Relaxed point defects in SrBi2Ta2O9 (Cmc21)

Each is one defect in a periodic cell, named by the atoms that it adds and removes. Nearby atoms may have rearranged, and its site needn't be the most stable one. Unless it was free, the lattice is the bulk crystal's, which may come from another functional.

One interstitial Cu atom (Bi16CuO72Sr8Ta16, charge +1), loosely relaxed in r2SCAN:
113
Lattice="0 0 -11.1155 0 11.1052 -5.5578 12.5679 -2.7763 0" pbc="T T T"
O 10.433 8.417 -15.531
O 1.706 8.391 -15.41
O 6.31 8.418 -15.136
O 12.561 3.949 -14.089
O 8.618 4.539 -14.138
O 3.96 7.322 -14.116
Ta 10.471 4.189 -14.012
Ta 2.111 6.977 -14.015
Sr 12.562 6.957 -14.003
Bi 5.062 3.976 -13.638
Bi 5.075 9.603 -13.607
Bi 7.55 6.745 -13.537
O 10.437 8.255 -12.751
O 10.441 2.705 -12.742
O 2.091 5.491 -12.746
O 1.631 2.729 -12.642
O 10.862 5.51 -12.63
O 1.714 8.293 -12.626
O 6.28 2.652 -12.371
O 6.311 5.394 -12.408
O 6.324 8.282 -12.38
O 3.849 3.655 -11.471
O 8.594 1.022 -11.3
O 12.561 1.65 -11.312
Ta 1.975 4.173 -11.254
O 8.617 6.529 -11.347
O 12.554 7.189 -11.309
O 3.953 9.427 -11.315
Sr 12.546 -1.407 -11.214
Ta 10.431 1.381 -11.232
Sr 12.559 4.189 -11.222
Ta 10.46 6.944 -11.236
Ta 2.066 9.738 -11.239
Bi 7.59 -1.255 -10.756
Bi 5.107 1.477 -10.809
Bi 7.649 4.343 -10.777
Bi 4.96 7.408 -10.808
Cu 4.862 4.704 -10.409
O 2.102 0.09 -9.963
O 10.462 2.865 -9.969
O 2.105 5.628 -9.967
O 10.423 8.418 -9.975
O 10.874 0.065 -9.856
O 10.871 5.613 -9.853
O 1.696 8.387 -9.867
O 1.685 2.835 -9.848
O 6.287 5.681 -9.669
O 6.297 0.044 -9.554
O 6.33 2.826 -9.578
O 6.307 8.504 -9.561
O 8.622 -0.993 -8.579
O 8.622 4.557 -8.578
O 3.941 7.396 -8.593
O 12.548 -1.622 -8.529
Ta 10.473 -1.366 -8.456
Ta 2.097 1.417 -8.459
O 3.953 1.749 -8.484
Ta 10.476 4.193 -8.457
O 0.011 6.712 -8.525
Ta 2.101 6.972 -8.455
Sr 12.554 1.41 -8.424
Sr 0.002 9.739 -8.432
Bi 7.562 1.223 -8.004
Bi 7.522 6.747 -7.952
Bi 5.031 9.568 -7.945
Bi 4.951 3.874 -7.793
O 2.068 -0.064 -7.19
O 10.455 2.707 -7.194
O 2.162 5.483 -7.195
O 10.458 8.262 -7.194
O 10.857 -0.04 -7.069
O 1.69 2.744 -7.076
O 10.868 5.508 -7.073
O 1.704 8.288 -7.066
O 6.293 -0.084 -6.792
O 6.25 5.44 -6.783
O 6.293 8.233 -6.781
O 6.332 2.641 -6.732
O 8.612 1.031 -5.762
O 0.013 4.43 -5.763
O 8.606 6.572 -5.831
O 3.955 9.374 -5.769
Sr 12.56 -1.384 -5.662
Ta 10.455 1.39 -5.68
O 3.938 3.757 -5.742
Ta 2.066 4.169 -5.669
Ta 10.464 6.941 -5.683
O 12.554 7.182 -5.742
Ta 2.102 9.723 -5.677
Sr 12.562 4.183 -5.648
Bi 7.594 -1.178 -5.194
Bi 5.043 1.491 -5.179
Bi 7.568 4.329 -5.205
Bi 5.03 7.107 -5.2
O 2.074 0.091 -4.406
O 10.473 2.856 -4.405
O 2.111 5.642 -4.407
O 10.869 0.062 -4.304
O 1.681 2.839 -4.291
O 10.842 5.614 -4.299
O 6.305 0.114 -3.991
O 6.323 2.856 -4.016
O 6.276 5.639 -4.036
O 12.543 -1.627 -2.988
O 8.621 -0.985 -3.004
O 3.937 1.75 -3.017
Ta 10.474 -1.364 -2.901
Ta 2.083 1.419 -2.898
Sr 12.541 1.424 -2.901
Bi 7.567 1.228 -2.427
O 2.089 -0.066 -1.631
O 10.856 -0.032 -1.51
O 6.304 -0.088 -1.199

One interstitial Cu atom (Bi16CuO72Sr8Ta16, charge +3), loosely relaxed in r2SCAN:
113
Lattice="0 0 -11.1155 0 11.1052 -5.5578 12.5679 -2.7763 0" pbc="T T T"
O 10.388 8.463 -15.558
O 1.71 8.372 -15.406
O 6.336 8.407 -15.091
O 12.546 3.977 -14.066
O 8.588 4.534 -14.085
O 3.965 7.324 -14.121
Ta 10.453 4.182 -14.032
Ta 2.122 6.973 -13.995
Sr 0.019 9.716 -14.006
Bi 5.071 9.561 -13.563
Bi 7.49 6.705 -13.515
O 10.414 2.681 -12.764
O 10.416 8.21 -12.809
O 2.083 5.521 -12.699
O 1.703 2.749 -12.626
O 10.784 5.449 -12.571
O 1.73 8.318 -12.614
O 6.058 5.462 -12.365
O 6.17 2.828 -12.308
O 6.299 8.232 -12.321
O 8.644 0.989 -11.364
Ta 10.512 1.349 -11.256
O 12.555 1.652 -11.286
O 3.925 3.821 -11.317
O 8.626 6.532 -11.311
Ta 10.543 7.043 -11.266
O 12.511 7.169 -11.268
O 3.993 9.433 -11.282
Sr 0.042 1.372 -11.197
Ta 2.103 4.166 -11.217
Sr 0.041 6.95 -11.231
Ta 2.157 9.717 -11.22
Cu 6.096 4.196 -11.014
Bi 8.753 4.396 -10.814
Bi 4.98 7.159 -10.778
Bi 7.57 -1.204 -10.735
Bi 4.95 1.398 -10.742
O 10.412 2.914 -10.027
O 10.401 8.462 -9.988
O 2.091 0.05 -9.936
O 2.101 5.624 -9.91
O 10.738 5.553 -9.909
O 10.88 0.088 -9.818
O 1.702 2.813 -9.84
O 1.72 8.374 -9.846
O 6.173 2.912 -9.71
O 6.085 5.493 -9.701
O 6.306 8.378 -9.551
O 6.256 0.082 -9.545
O 8.672 4.521 -8.653
O 3.961 1.668 -8.565
O 12.546 -1.633 -8.526
Ta 10.483 -1.335 -8.459
O 8.623 -0.945 -8.54
O 12.538 3.938 -8.546
O 3.979 7.338 -8.491
Ta 2.102 1.397 -8.448
Sr 0.052 4.163 -8.414
Ta 2.156 6.97 -8.441
Sr 0.02 9.74 -8.426
Ta 10.595 4.154 -8.335
Bi 4.993 3.97 -7.956
Bi 5.058 9.537 -7.983
Bi 7.627 1.185 -7.919
Bi 7.531 6.75 -7.931
O 10.446 2.636 -7.22
O 10.442 8.217 -7.236
O 2.047 -0.055 -7.137
O 1.737 2.744 -7.069
O 2.099 5.513 -7.145
O 1.674 8.293 -7.069
O 10.882 -0.085 -7.035
O 10.88 5.485 -7.029
O 6.321 -0.121 -6.771
O 6.3 2.664 -6.804
O 6.25 5.434 -6.812
O 6.341 8.257 -6.767
O 8.606 6.567 -5.88
O 8.633 0.997 -5.822
O 12.556 1.629 -5.751
O 3.959 9.356 -5.763
O 3.961 3.797 -5.725
Ta 2.12 4.164 -5.661
Ta 10.461 6.974 -5.653
O 12.53 7.183 -5.725
Ta 2.108 9.701 -5.676
Sr 0.056 1.41 -5.645
Ta 10.499 1.353 -5.641
Sr 0.04 6.94 -5.59
Bi 7.54 -1.258 -5.199
Bi 5.051 1.481 -5.235
Bi 7.515 4.305 -5.195
Bi 5.028 7.148 -5.192
O 2.065 0.065 -4.371
O 10.448 2.876 -4.435
O 2.089 5.615 -4.356
O 10.873 0.066 -4.259
O 1.693 2.83 -4.283
O 10.809 5.641 -4.269
O 6.294 0.064 -3.999
O 6.265 2.846 -4.032
O 6.231 5.608 -4.006
O 12.55 -1.627 -2.965
O 3.948 1.755 -3.02
Ta 10.486 -1.366 -2.87
O 8.632 -0.891 -2.912
Ta 2.09 1.413 -2.887
Sr 0.032 4.211 -2.869
Bi 4.902 3.943 -2.648
Bi 7.596 1.154 -2.394
O 2.086 -0.055 -1.597
O 10.919 -0.068 -1.481
O 6.257 -0.047 -1.194

One interstitial Cu atom (Bi16CuO72Sr8Ta16, charge +2, atomic moments summing to 0.9 μB), loosely relaxed in r2SCAN:
113
Lattice="0 0 -11.1155 0 11.1052 -5.5578 12.5679 -2.7763 0" pbc="T T T"
O 10.408 8.421 -15.522
O 1.701 8.393 -15.407
O 6.305 8.453 -15.118
O 12.561 3.949 -14.097
O 8.608 4.535 -14.117
O 3.953 7.343 -14.118
Ta 10.464 4.19 -14.012
Ta 2.103 6.975 -14.012
Sr 12.565 6.957 -14.006
Bi 5.06 9.586 -13.595
Bi 7.508 6.71 -13.528
O 10.456 2.706 -12.738
O 2.077 5.492 -12.746
O 10.428 8.256 -12.744
O 1.662 2.727 -12.633
O 10.864 5.506 -12.629
O 1.712 8.291 -12.622
O 6.205 2.569 -12.457
O 6.288 5.313 -12.381
O 6.273 8.238 -12.355
O 3.867 3.7 -11.479
O 8.581 1.05 -11.292
O 0.003 4.425 -11.29
O 8.634 6.495 -11.338
O 12.554 7.182 -11.315
O 3.955 9.4 -11.288
Sr 12.55 -1.399 -11.207
Ta 10.416 1.382 -11.229
Ta 1.967 4.174 -11.249
Sr 12.557 4.184 -11.228
Ta 10.491 6.95 -11.236
Ta 2.062 9.73 -11.236
Bi 5.055 1.442 -10.879
Bi 7.836 4.416 -10.762
Bi 4.936 7.427 -10.769
Bi 7.577 -1.209 -10.749
Cu 5.089 4.631 -10.531
O 2.106 0.09 -9.956
O 10.461 2.873 -9.975
O 2.175 5.618 -9.967
O 10.442 8.414 -9.969
O 10.864 0.065 -9.856
O 10.883 5.611 -9.854
O 1.698 8.375 -9.865
O 1.702 2.832 -9.844
O 6.078 3.083 -9.783
O 6.363 5.721 -9.714
O 6.294 0.133 -9.571
O 6.291 8.505 -9.542
O 8.641 4.552 -8.609
O 3.948 7.394 -8.572
O 12.541 -1.622 -8.525
O 8.621 -0.939 -8.532
O 3.951 1.769 -8.455
O 0.021 6.694 -8.54
Ta 10.48 -1.363 -8.448
Ta 2.107 1.417 -8.448
Sr 12.557 1.395 -8.425
Ta 10.51 4.189 -8.446
Ta 2.103 6.969 -8.444
Sr 0.007 9.743 -8.425
Bi 7.623 1.155 -7.928
Bi 7.531 6.774 -7.916
Bi 5.019 9.576 -7.926
Bi 4.9 3.895 -7.747
O 2.082 -0.075 -7.184
O 10.464 2.705 -7.194
O 2.159 5.472 -7.194
O 10.455 8.258 -7.19
O 10.878 -0.039 -7.064
O 1.681 2.74 -7.065
O 10.878 5.506 -7.069
O 1.7 8.284 -7.061
O 6.312 -0.118 -6.782
O 6.306 2.643 -6.773
O 6.248 5.443 -6.782
O 6.293 8.243 -6.766
O 8.619 1.013 -5.818
O 8.607 6.568 -5.834
O 3.953 9.374 -5.758
Sr 12.56 -1.386 -5.656
Ta 10.476 1.388 -5.675
O 3.93 3.745 -5.722
Ta 2.054 4.166 -5.657
O 0.002 4.435 -5.75
Ta 10.464 6.946 -5.673
O 12.548 7.19 -5.732
Ta 2.097 9.724 -5.668
Sr 12.563 4.187 -5.633
Bi 7.607 -1.212 -5.169
Bi 5.037 1.467 -5.208
Bi 7.562 4.337 -5.221
Bi 5.021 7.135 -5.187
O 2.052 0.081 -4.404
O 10.452 2.853 -4.404
O 2.115 5.644 -4.407
O 10.857 0.062 -4.298
O 1.668 2.842 -4.282
O 10.834 5.614 -4.295
O 6.325 2.843 -4.058
O 6.312 0.108 -3.999
O 6.269 5.64 -4.033
O 3.929 1.738 -3.052
O 12.544 -1.619 -2.971
O 8.617 -1.018 -3.013
Ta 10.471 -1.368 -2.89
Ta 2.076 1.411 -2.899
Sr 12.535 1.421 -2.886
Bi 5.035 3.941 -2.582
Bi 7.558 1.232 -2.451
O 2.094 -0.069 -1.626
O 10.847 -0.031 -1.503
O 6.309 -0.102 -1.205
